Relaxed structures from a DFT study of an N vacancy near the interface of SiO2 on Si3N4

They can include metastable forms and reference structures, such as a clean host or a free molecule. Learned potentials proposed many of the starting structures, and made any amorphous part.

A periodic cell (H11N80O75Si97, charge -1), relaxed in r2SCAN:
263
Lattice="11.3 0 0 0 11.3 0 0.0291 0.0511 25.4063" pbc="T T T"
O 6.318 10.137 0.114
Si 6.894 8.619 0.224
N 1.812 6.46 0.328
Si 3.235 9.714 0.279
O 10.529 10.587 0.314
O 8.99 5.921 0.359
N 10.737 7.858 0.413
Si 9.65 2.239 0.672
O 5.012 5.915 0.783
N 4.206 8.355 0.794
N 1.693 9.259 0.848
O 11.11 2.927 0.902
Si 1.18 1.999 1.044
Si 6.14 4.789 1.079
N 3.796 11.135 1.059
N 8.33 3.092 1.282
Si 3.496 3.821 1.316
Si 5.529 10.908 1.262
Si 10.025 6.613 1.393
N 6.289 1.035 1.601
O 2.579 2.529 1.665
N 5.105 3.505 1.718
N 9.28 0.857 1.813
N 6.651 7.96 1.804
Si 1.54 6.125 1.95
Si 10.641 11.122 1.879
N 11.217 5.496 1.978
Si 7.797 1.591 2.067
N 0.699 0.873 2.204
N 2.734 4.959 2.32
N 7.133 5.273 2.415
Si 5.052 8.406 2.352
Si 1.326 9.184 2.554
Si 5.54 2.149 2.717
Si 8.063 3.887 2.797
N 11.003 9.76 2.838
N 5.225 10.047 2.777
Si 7.417 6.919 2.927
N 9.172 7.114 2.87
H 10.29 9.043 2.931
Si 3.775 11.012 2.866
N 1.493 7.536 3.054
N 7.098 2.541 3.402
Si 11.002 4.61 3.441
H 3.639 6.866 3.418
N 2.402 10.177 3.489
N 4.328 1.258 3.617
N 4.421 7.459 3.644
N 0.903 3.424 3.72
N 9.521 3.827 3.726
Si 0.733 1.694 3.817
Si 2.406 4.243 3.84
H 9.76 1.899 4.079
N 10.486 1.289 4.423
Si 9.689 6.723 4.505
N 6.836 7.357 4.542
N 11.187 5.992 4.618
N 2.438 5.669 4.716
Si 1.367 6.921 4.717
N 1.984 1.139 4.88
N 3.451 3.524 4.979
Si 3.545 1.863 5.095
N 8.479 5.547 5.067
Si 5.249 7.183 5.123
Si 1.912 10.712 5.083
H 7.441 2.455 5.218
Si 9.061 4.02 5.456
N 0.342 10.429 5.65
Si 10.3 0.335 5.768
N 9.28 7.786 5.797
Si 7.81 6.826 5.873
N 8.093 2.715 5.966
Si 3.312 4.989 5.962
N 4.874 5.656 6.01
N 1.873 7.707 6.196
N 3.092 10.142 6.215
N 8.932 10.711 6.235
H 10.855 5.02 6.409
H 5.566 10.684 6.383
N 5.084 8.273 6.482
N 4.195 1.542 6.666
N 10.178 4.314 6.675
Si 3.384 8.519 6.786
Si 9.309 9.103 6.836
Si 4.296 11.137 6.945
N 10.754 0.88 7.299
N 7.032 6.524 7.334
N 2.277 5.181 7.36
Si 5.793 5.273 7.438
Si 0.379 10.662 7.362
Si 7.487 2.494 7.559
N 6.077 3.547 7.64
Si 1.847 6.815 7.746
N 7.719 9.162 7.67
Si 7.996 10.899 7.724
Si 6.371 8.11 7.752
N 6.814 0.877 7.895
N 10.756 9.307 7.898
N 1.657 0.241 8.12
Si 4.679 2.565 8.081
N 0.597 3.181 8.305
Si 10.259 3.804 8.275
N 3.2 7.698 8.317
Si 0.548 1.513 8.415
N 8.939 2.71 8.534
Si 1.972 4.099 8.651
N 4.229 10.851 8.662
N 3.269 3.099 8.869
N 4.894 5.542 8.854
N 0.572 6.981 8.914
Si 5.665 0.391 9.206
N 8.886 11.15 9.177
N 5.736 8.064 9.318
Si 0.208 8.634 9.267
Si 2.606 10.968 9.417
Si 4.328 7.04 9.491
Si 9.417 1.442 9.612
N 10.236 4.88 9.603
H 5.253 4.962 9.604
N 5.106 1.875 9.698
N 1.645 9.574 9.803
N 11.104 1.261 9.977
N 1.75 4.908 10.162
H 9.39 4.876 10.155
Si 0.263 5.782 10.203
N 6.463 10.641 10.234
Si 3.572 2.324 10.418
Si 5.812 9.124 10.624
N 2.44 1 10.659
Si 8.033 11.138 10.662
N 10.857 8.737 10.857
N 8.45 1.517 11.004
H 8.763 7.098 11.039
N 3.926 6.58 11.116
O 4.259 9.09 11.089
Si 0.659 0.833 11.386
Si 2.976 5.131 11.378
Si 1.157 9.218 11.416
N 3.648 3.512 11.703
N 11.155 6.305 11.821
Si 9.951 7.582 11.761
O 6.722 8.692 11.925
N 1.069 10.669 12.25
N 2.019 8.05 12.323
N 8.48 10.673 12.26
Si 3.84 8.001 12.391
Si 8.989 1.066 12.547
N 10.727 1.452 12.637
O 2.199 5.435 12.791
Si 1.164 6.677 12.903
O 5.539 4.715 13.039
Si 7.133 9.889 12.99
N 5.771 10.967 13.098
Si 4.428 3.532 13.283
N 9.575 8.198 13.315
H 10.111 9.04 13.505
Si 4.272 10.084 13.613
O 7.88 1.551 13.663
O 5.263 2.21 13.651
Si 2.023 10.722 13.693
N 4.743 7.131 13.828
O 7.495 6.693 13.881
Si 6.327 1.061 13.966
Si 6.001 5.972 13.96
Si 0.175 1.737 14.127
O 1.529 0.857 14.249
O 0.795 3.204 14.434
O 0.781 6.987 14.465
Si 8.362 7.954 14.496
O 3.403 3.693 14.584
N 7.391 9.378 14.627
O 1.465 9.565 14.71
O 10.379 1.343 15.247
Si 4.485 7.928 15.342
N 4.693 9.62 15.269
O 6.212 5.196 15.389
Si 1.489 8.109 15.417
O 6.329 0.513 15.512
Si 2.066 3.367 15.461
Si 6.236 10.18 15.734
O 2.97 7.601 15.805
O 9.047 7.835 15.967
O 2.23 2.002 16.386
O 1.54 4.538 16.496
O 5.555 7.401 16.482
Si 10.233 1.837 16.771
Si 6.314 5.996 16.779
O 10.463 3.413 16.912
O 10.495 5.919 16.865
O 0.773 8.331 16.852
O 8.736 1.493 17.216
Si 9.262 6.878 17.246
Si 0.106 4.664 17.28
O 7.809 6.154 17.401
O 6.354 9.983 17.36
Si 1.659 0.986 17.543
O 1.934 10.663 17.515
O 0.057 1.11 17.666
O 5.486 5.114 17.811
Si 1.209 9.307 18.075
O 4.775 2.749 18.4
Si 8.007 1.795 18.613
O 7.35 3.277 18.637
O 9.642 7.58 18.674
Si 5.91 10.768 18.702
O 4.432 0.125 18.808
Si 5.856 3.898 18.777
O 11.106 9.753 18.763
O 6.848 0.748 18.879
O 2.354 1.577 18.875
O 0.328 4.736 18.873
O 2.11 8.422 19.136
Si 3.93 1.621 19.194
Si 9.997 8.891 19.562
O 9.103 1.526 19.765
O 8.599 9.65 19.826
O 6.068 9.839 20.031
O 5.763 4.596 20.231
O 3.837 6.537 20.156
Si 0.694 4.867 20.43
Si 2.485 7.432 20.382
O 4.043 2.14 20.725
O 1.867 3.784 20.702
O 1.267 6.38 20.691
Si 7.417 9.857 20.926
Si 4.838 5.622 21.07
O 10.642 8.748 21.06
Si 9.004 0.994 21.29
O 10.666 4.514 21.339
Si 3.167 3.251 21.508
O 10.291 0.078 21.631
O 7.709 11.331 21.582
O 2.832 8.365 21.678
O 5.781 6.58 21.948
O 3.973 4.583 21.977
O 8.963 2.398 22.101
O 7.348 8.7 22.057
Si 10.88 9.963 22.137
O 1.162 10.253 22.364
Si 10.063 3.526 22.505
O 2.686 2.452 22.803
Si 6.831 7.383 22.868
Si 2.204 9.153 22.931
O 11.305 2.638 23.015
O 8.088 6.423 23.249
O 10.163 9.462 23.491
Si 1.433 2.913 23.678
O 1.462 4.597 23.741
O 9.376 4.307 23.751
O 1.276 8.111 23.766
O 3.693 6.534 23.992
O 3.25 9.767 24.026
Si 8.338 5.339 24.441
N 6.135 7.765 24.385
Si 2.556 5.489 24.565
H 9.538 1.793 24.713
O 1.548 1.846 24.896
O 6.925 4.737 25.011
Si 4.721 7.154 25.121
Si 9.985 9.268 25.078
O 3.376 4.224 25.171
O 8.463 8.888 25.328
Si 1.09 7.976 25.363

A periodic cell (H11N80O75Si97, charge +1), relaxed in HSE06:
263
Lattice="11.3 0 0 0 11.3 0 0.0291 0.0511 25.4063" pbc="T T T"
O 6.295 10.145 0.137
Si 6.861 8.627 0.246
Si 3.209 9.717 0.294
O 10.493 10.591 0.336
O 8.992 5.906 0.363
N 1.781 6.47 0.351
N 10.708 7.872 0.447
Si 9.626 2.252 0.701
O 4.992 5.918 0.797
N 4.186 8.364 0.814
O 11.078 2.945 0.95
N 1.669 9.263 0.872
Si 1.151 2.026 1.067
Si 6.123 4.794 1.085
N 3.768 11.138 1.076
N 8.293 3.095 1.304
Si 3.476 3.835 1.332
Si 5.501 10.912 1.278
Si 9.999 6.614 1.409
N 6.262 1.036 1.626
O 2.549 2.55 1.695
N 5.084 3.513 1.732
N 9.261 0.875 1.842
N 6.619 7.966 1.832
Si 10.616 11.131 1.891
N 11.194 5.509 2.009
Si 1.515 6.133 1.969
Si 7.769 1.595 2.085
N 0.675 0.885 2.223
N 2.711 4.97 2.342
N 7.105 5.281 2.435
Si 5.024 8.419 2.37
Si 1.296 9.192 2.567
Si 5.514 2.155 2.725
Si 8.027 3.891 2.811
N 5.193 10.057 2.797
Si 7.387 6.922 2.946
N 9.141 7.105 2.899
H 10.268 9.055 2.934
N 10.979 9.774 2.861
Si 3.745 11.018 2.871
N 1.465 7.543 3.078
N 7.069 2.543 3.424
Si 10.973 4.614 3.457
H 3.616 6.884 3.457
N 2.375 10.182 3.508
N 4.297 1.262 3.629
N 0.869 3.424 3.747
N 9.485 3.843 3.747
N 4.393 7.486 3.683
Si 0.704 1.694 3.826
Si 2.373 4.236 3.844
H 9.725 1.873 4.092
N 10.461 1.288 4.454
Si 9.646 6.71 4.526
N 11.152 5.991 4.649
N 6.816 7.372 4.577
N 2.405 5.661 4.735
Si 1.333 6.912 4.715
N 1.952 1.139 4.906
N 3.425 3.519 4.99
Si 3.518 1.856 5.093
N 8.431 5.545 5.116
Si 5.234 7.195 5.143
Si 1.885 10.715 5.088
H 7.429 2.444 5.208
Si 9.03 4.015 5.461
N 0.318 10.414 5.673
Si 10.275 0.311 5.777
N 9.252 7.774 5.84
Si 7.777 6.84 5.911
N 8.073 2.696 5.97
Si 3.304 4.977 5.951
N 4.862 5.659 6.016
N 1.849 7.689 6.21
N 3.06 10.135 6.238
N 8.914 10.68 6.276
H 10.827 5.013 6.383
H 5.557 10.663 6.399
N 5.052 8.268 6.542
N 4.175 1.525 6.678
N 10.157 4.311 6.675
Si 3.343 8.514 6.782
Si 9.283 9.079 6.877
Si 4.283 11.121 6.946
N 10.716 0.845 7.327
N 2.284 5.155 7.371
Si 5.794 5.261 7.415
N 6.994 6.553 7.39
Si 0.348 10.638 7.371
Si 7.475 2.482 7.555
N 6.066 3.534 7.644
Si 1.828 6.776 7.725
N 7.684 9.16 7.741
Si 7.982 10.89 7.746
Si 6.317 8.133 7.81
N 6.797 0.86 7.918
N 10.744 9.284 7.94
N 1.629 0.214 8.127
Si 4.675 2.542 8.069
N 0.577 3.158 8.289
Si 10.243 3.797 8.26
N 3.167 7.668 8.314
Si 0.528 1.494 8.402
N 8.927 2.706 8.532
Si 1.956 4.058 8.628
N 4.224 10.831 8.682
N 4.914 5.522 8.843
N 3.264 3.078 8.878
N 0.58 6.938 8.926
Si 5.659 0.371 9.213
N 8.861 11.159 9.205
Si 0.234 8.59 9.264
Si 4.295 6.988 9.409
N 5.603 8.138 9.441
Si 2.6 10.96 9.393
Si 9.43 1.445 9.595
N 10.216 4.861 9.612
H 5.3 4.97 9.599
N 5.101 1.856 9.699
N 1.711 9.519 9.809
N 11.114 1.245 9.975
N 1.713 4.838 10.164
H 9.392 4.789 10.188
Si 0.248 5.745 10.198
N 6.448 10.653 10.31
Si 3.573 2.288 10.401
N 2.451 0.96 10.667
Si 8.044 11.193 10.692
Si 5.915 9.119 10.772
N 10.917 8.686 10.871
N 8.493 1.562 11.018
N 3.892 6.474 11.02
H 8.812 7.048 11.027
Si 2.925 5.009 11.346
Si 0.694 0.825 11.362
Si 1.198 9.185 11.401
N 3.64 3.459 11.714
N 11.195 6.284 11.838
Si 9.979 7.553 11.763
O 6.966 8.713 11.941
O 4.5 9.1 11.873
N 1.077 10.629 12.223
Si 3.772 7.561 12.319
N 8.636 10.729 12.256
N 2.101 8.043 12.38
Si 9.113 1.122 12.533
N 10.843 1.47 12.629
O 2.263 5.463 12.786
Si 1.169 6.658 12.93
O 5.523 4.737 12.981
Si 7.353 9.926 13.005
N 5.981 11.055 13.019
Si 4.457 3.515 13.279
N 9.58 8.179 13.306
Si 4.475 10.291 13.368
H 10.152 8.988 13.525
O 5.368 2.233 13.61
Si 2.084 10.701 13.589
O 8.03 1.609 13.684
N 4.683 7.106 13.74
Si 6.483 1.14 13.946
Si 6.001 5.956 13.932
O 7.452 6.73 13.893
O 1.747 0.889 14.094
Si 0.329 1.722 14.111
O 0.901 3.202 14.404
O 0.819 7.042 14.47
Si 8.392 7.941 14.514
O 3.471 3.663 14.595
N 7.49 9.415 14.636
O 1.628 9.606 14.687
N 4.781 9.592 14.918
O 10.586 1.263 15.252
O 6.156 5.179 15.346
Si 4.494 7.941 15.254
Si 1.536 8.163 15.427
O 6.375 0.522 15.453
Si 2.124 3.36 15.485
Si 6.261 10.194 15.645
O 3.02 7.649 15.796
O 9.097 7.814 15.954
O 5.614 7.424 16.32
O 2.213 1.97 16.374
O 1.609 4.554 16.486
Si 10.308 1.847 16.741
Si 6.325 5.998 16.73
O 10.562 3.422 16.785
O 0.807 8.398 16.828
O 10.542 5.921 16.87
O 8.784 1.581 17.132
Si 9.293 6.857 17.246
O 6.126 9.964 17.244
Si 0.162 4.661 17.268
O 7.827 6.141 17.309
Si 1.657 1.006 17.595
O 1.928 10.687 17.562
O 0.061 1.146 17.728
O 5.494 5.161 17.781
Si 1.205 9.326 18.114
O 4.749 2.81 18.408
Si 8.01 1.805 18.528
O 6.883 0.7 18.65
O 7.321 3.274 18.588
Si 5.864 10.783 18.634
O 9.626 7.56 18.67
O 4.426 0.193 18.808
Si 5.852 3.94 18.768
O 11.081 9.723 18.765
O 2.356 1.637 18.89
O 0.35 4.68 18.856
O 2.109 8.426 19.135
Si 3.928 1.678 19.22
Si 9.971 8.87 19.578
O 9.058 1.514 19.709
O 8.564 9.612 19.804
O 6.054 9.846 19.94
O 5.774 4.655 20.204
O 3.824 6.558 20.176
Si 0.692 4.858 20.423
Si 2.465 7.437 20.398
O 1.24 6.383 20.645
O 4.05 2.167 20.749
O 1.879 3.804 20.717
Si 7.374 9.861 20.886
Si 4.837 5.646 21.079
O 10.602 8.743 21.074
Si 8.968 0.998 21.243
O 10.655 4.51 21.31
O 7.653 0.052 21.499
Si 3.166 3.27 21.538
O 10.23 0.059 21.608
O 2.773 8.372 21.693
O 8.958 2.401 22.046
O 3.995 4.591 21.979
O 5.771 6.596 21.961
O 7.278 8.733 22.039
Si 10.83 9.963 22.153
O 1.11 10.255 22.377
Si 10.038 3.535 22.482
O 2.665 2.475 22.823
Si 6.806 7.414 22.882
O 11.28 2.669 23.023
Si 2.155 9.162 22.953
O 8.069 6.471 23.271
O 10.117 9.473 23.511
Si 1.406 2.941 23.689
O 9.322 4.322 23.704
O 1.446 4.62 23.75
O 1.234 8.123 23.793
O 3.665 6.547 24.019
O 3.205 9.772 24.044
Si 8.319 5.358 24.437
N 6.108 7.782 24.401
Si 2.531 5.503 24.587
H 9.528 1.816 24.738
O 1.511 1.891 24.919
O 6.913 4.757 25.025
Si 4.701 7.161 25.14
Si 9.949 9.274 25.1
O 3.342 4.236 25.192
Si 1.058 7.985 25.387
O 8.434 8.887 25.366

A periodic cell (H11N80O75Si97, net moment 1 μB), relaxed in HSE06:
263
Lattice="11.3 0 0 0 11.3 0 0.0291 0.0511 25.4063" pbc="T T T"
O 6.313 10.131 0.13
Si 6.885 8.615 0.238
N 1.805 6.459 0.347
Si 3.23 9.705 0.293
O 10.518 10.579 0.325
O 8.992 5.916 0.362
N 10.73 7.859 0.432
Si 9.646 2.235 0.689
O 5.013 5.904 0.793
N 4.207 8.351 0.807
O 11.101 2.925 0.928
N 1.691 9.251 0.867
Si 1.175 2.009 1.057
Si 6.142 4.778 1.082
N 3.79 11.125 1.074
N 8.317 3.081 1.293
Si 3.494 3.822 1.33
Si 5.521 10.897 1.275
Si 10.019 6.607 1.402
N 6.283 1.022 1.617
O 2.571 2.534 1.686
N 5.103 3.499 1.727
N 9.279 0.858 1.827
N 6.643 7.953 1.819
Si 10.637 11.118 1.883
N 11.21 5.493 1.994
Si 1.531 6.12 1.966
Si 7.79 1.583 2.075
N 0.696 0.87 2.211
N 2.727 4.955 2.335
N 7.129 5.265 2.423
Si 5.048 8.403 2.363
Si 1.317 9.179 2.565
Si 5.534 2.14 2.721
Si 8.052 3.877 2.804
N 10.998 9.759 2.849
N 5.216 10.042 2.791
Si 7.41 6.907 2.935
N 9.164 7.101 2.883
H 10.286 9.043 2.933
Si 3.767 11.004 2.873
N 1.481 7.53 3.072
N 7.09 2.53 3.411
Si 10.993 4.599 3.448
H 3.636 6.861 3.43
N 2.396 10.168 3.502
N 4.319 1.249 3.625
N 0.889 3.408 3.731
N 9.511 3.818 3.735
N 4.412 7.459 3.66
Si 0.724 1.678 3.82
Si 2.39 4.224 3.843
H 9.751 1.874 4.092
N 10.48 1.271 4.438
Si 9.674 6.7 4.509
N 11.175 5.975 4.632
N 6.831 7.349 4.553
N 2.424 5.65 4.725
Si 1.354 6.901 4.717
N 1.973 1.123 4.891
N 3.434 3.506 4.99
Si 3.534 1.844 5.094
N 8.459 5.531 5.077
Si 5.247 7.169 5.127
Si 1.902 10.699 5.088
H 7.445 2.433 5.2
Si 9.049 4.003 5.454
N 0.333 10.407 5.663
Si 10.291 0.304 5.772
N 9.273 7.761 5.813
Si 7.8 6.817 5.881
N 8.088 2.689 5.959
Si 3.308 4.969 5.957
N 4.872 5.636 6.001
N 1.865 7.68 6.204
N 3.077 10.12 6.229
N 8.929 10.674 6.256
H 10.828 5.016 6.401
H 5.559 10.649 6.401
N 5.072 8.248 6.504
N 4.185 1.514 6.671
N 10.161 4.305 6.676
Si 3.369 8.497 6.779
Si 9.303 9.07 6.855
Si 4.287 11.111 6.949
N 10.73 0.838 7.318
N 7.02 6.512 7.346
N 2.278 5.155 7.366
Si 5.804 5.24 7.406
Si 0.363 10.631 7.367
Si 7.484 2.463 7.546
N 6.076 3.515 7.628
Si 1.84 6.782 7.738
N 7.707 9.136 7.693
Si 7.989 10.869 7.733
Si 6.352 8.093 7.769
N 6.806 0.845 7.901
N 10.757 9.274 7.922
N 1.642 0.212 8.117
Si 4.679 2.536 8.069
N 0.583 3.147 8.287
Si 10.249 3.78 8.263
N 3.19 7.667 8.311
Si 0.536 1.483 8.408
N 8.934 2.683 8.521
Si 1.958 4.058 8.632
N 4.222 10.826 8.674
N 4.913 5.5 8.823
N 3.27 3.079 8.869
N 0.585 6.95 8.93
Si 5.66 0.364 9.206
N 8.867 11.124 9.193
Si 0.233 8.605 9.274
Si 4.326 6.98 9.421
N 5.689 8.066 9.357
Si 2.602 10.959 9.402
Si 9.421 1.415 9.589
H 5.272 4.929 9.577
N 10.223 4.852 9.6
N 5.102 1.851 9.689
N 1.688 9.539 9.808
N 11.105 1.23 9.973
H 9.366 4.861 10.132
N 1.711 4.837 10.159
Si 0.249 5.748 10.197
N 6.441 10.63 10.274
Si 3.573 2.291 10.402
N 2.437 0.979 10.65
Si 5.851 9.091 10.689
Si 8.021 11.153 10.675
N 10.908 8.717 10.877
N 8.461 1.528 10.989
N 3.891 6.467 11.028
H 8.798 7.089 11.021
Si 2.932 5.028 11.347
Si 0.678 0.824 11.371
O 4.361 9.011 11.375
Si 1.201 9.203 11.415
N 3.642 3.46 11.709
N 11.174 6.291 11.823
Si 9.973 7.575 11.763
O 6.825 8.724 11.952
Si 3.794 7.712 12.248
N 1.111 10.655 12.241
N 2.071 8.03 12.348
N 8.517 10.717 12.272
Si 9.037 1.101 12.522
N 10.771 1.455 12.619
O 2.227 5.432 12.776
Si 1.168 6.654 12.908
O 5.447 4.812 12.99
Si 7.185 9.942 13.008
N 5.845 11.072 13.108
Si 4.429 3.552 13.29
N 9.579 8.201 13.306
H 10.124 9.033 13.501
O 7.97 1.629 13.659
O 5.368 2.311 13.686
N 4.726 7.269 13.712
Si 4.329 10.386 13.702
Si 2.026 10.738 13.683
Si 5.967 6.043 13.91
O 7.459 6.743 13.88
Si 6.432 1.158 13.987
Si 0.194 1.75 14.121
O 1.554 0.875 14.218
O 0.809 3.216 14.42
O 0.8 7.005 14.457
Si 8.371 7.977 14.494
O 3.401 3.681 14.58
N 7.423 9.419 14.636
O 1.507 9.585 14.698
O 10.411 1.345 15.246
O 6.105 5.249 15.325
Si 4.493 8.033 15.275
N 4.745 9.717 15.25
Si 1.508 8.131 15.407
O 6.421 0.569 15.514
Si 2.063 3.37 15.468
O 3.007 7.649 15.741
Si 6.308 10.241 15.751
O 9.07 7.848 15.947
O 2.209 2.001 16.378
O 5.575 7.46 16.368
O 1.544 4.553 16.486
Si 6.286 6.034 16.721
Si 10.244 1.855 16.767
O 0.814 8.344 16.841
O 10.485 3.428 16.88
O 10.492 5.93 16.874
O 8.745 1.536 17.216
Si 9.253 6.886 17.231
Si 0.112 4.677 17.282
O 7.791 6.169 17.308
O 6.367 10.024 17.363
O 1.919 10.677 17.533
Si 1.651 1 17.559
O 0.053 1.128 17.676
O 5.479 5.156 17.766
Si 1.204 9.314 18.089
O 4.765 2.8 18.393
Si 8.009 1.839 18.612
O 7.341 3.316 18.609
O 9.591 7.586 18.663
O 11.081 9.726 18.744
Si 5.915 10.812 18.71
O 4.441 0.171 18.784
Si 5.851 3.947 18.752
O 6.852 0.789 18.863
O 2.361 1.606 18.867
O 0.334 4.731 18.869
O 2.103 8.437 19.144
Si 3.935 1.661 19.188
Si 9.968 8.888 19.563
O 9.089 1.56 19.771
O 8.575 9.648 19.829
O 6.058 9.877 20.028
O 5.768 4.658 20.193
O 3.829 6.566 20.164
Si 0.695 4.872 20.429
Si 2.473 7.446 20.393
O 4.045 2.161 20.719
O 1.874 3.801 20.703
O 1.257 6.388 20.673
Si 7.402 9.872 20.934
Si 4.838 5.65 21.065
O 10.618 8.756 21.056
Si 8.998 1.007 21.291
O 10.667 4.515 21.331
Si 3.171 3.267 21.51
O 7.7 0.048 21.576
O 10.272 0.074 21.627
O 2.803 8.373 21.692
O 3.991 4.592 21.959
O 5.777 6.597 21.951
O 8.973 2.402 22.109
O 7.32 8.717 22.061
Si 10.857 9.962 22.145
O 1.137 10.248 22.376
Si 10.066 3.537 22.507
O 2.688 2.471 22.805
Si 6.822 7.395 22.878
O 11.31 2.661 23.025
Si 2.182 9.157 22.95
O 8.076 6.436 23.257
O 10.146 9.459 23.5
Si 1.438 2.932 23.684
O 9.369 4.324 23.738
O 1.47 4.611 23.748
O 1.263 8.114 23.788
O 3.689 6.534 24.015
O 3.23 9.767 24.043
Si 8.334 5.347 24.442
N 6.13 7.764 24.398
Si 2.554 5.493 24.586
H 9.543 1.799 24.726
O 1.548 1.877 24.91
O 6.93 4.736 25.02
Si 4.723 7.148 25.138
Si 9.974 9.262 25.088
O 3.365 4.224 25.188
O 8.455 8.883 25.35
Si 1.082 7.973 25.382
